Relaxed surfaces of Sc4AsTe3 (Cmmm)

Miller indices refer to the conventional cell with roughly a = 8.3 Å, b = 11.6 Å, c = 4.1 Å. A slab's termination, or an adsorbate's site, needn't be the most stable one. Unless it was free, the lattice is the bulk crystal's, which may come from another functional.

A (010) slab (3 As, 12 Sc and 9 Te atoms), relaxed in r2SCAN+rVV10 with the first 8 atoms held:
24
Lattice="4.0412 0 0 0 8.2314 0 0 0 29.5697" pbc="T T F"
Sc 2.021 4.116 13.225
Te 0 2.058 13.457
Te 0 6.174 13.457
Sc 2.021 0 13.689
As 2.021 0 16.345
Sc 0 1.8 16.345
Te 2.021 4.116 16.345
Sc 0 6.432 16.345
Te 0 2.052 7.407
Te 0 6.18 7.407
Sc 2.021 0 7.97
Sc 2.021 4.116 8.048
Sc 0 2.322 10.43
Sc 0 5.91 10.43
As 2.021 4.116 10.621
Te 2.021 0 10.729
Sc 2.021 0 19.081
Te 0 2.062 19.186
Te 0 6.169 19.186
Sc 2.021 4.116 19.467
Sc 0 2.32 21.976
Sc 0 5.912 21.976
Te 2.021 0 22.217
As 2.021 4.116 22.235
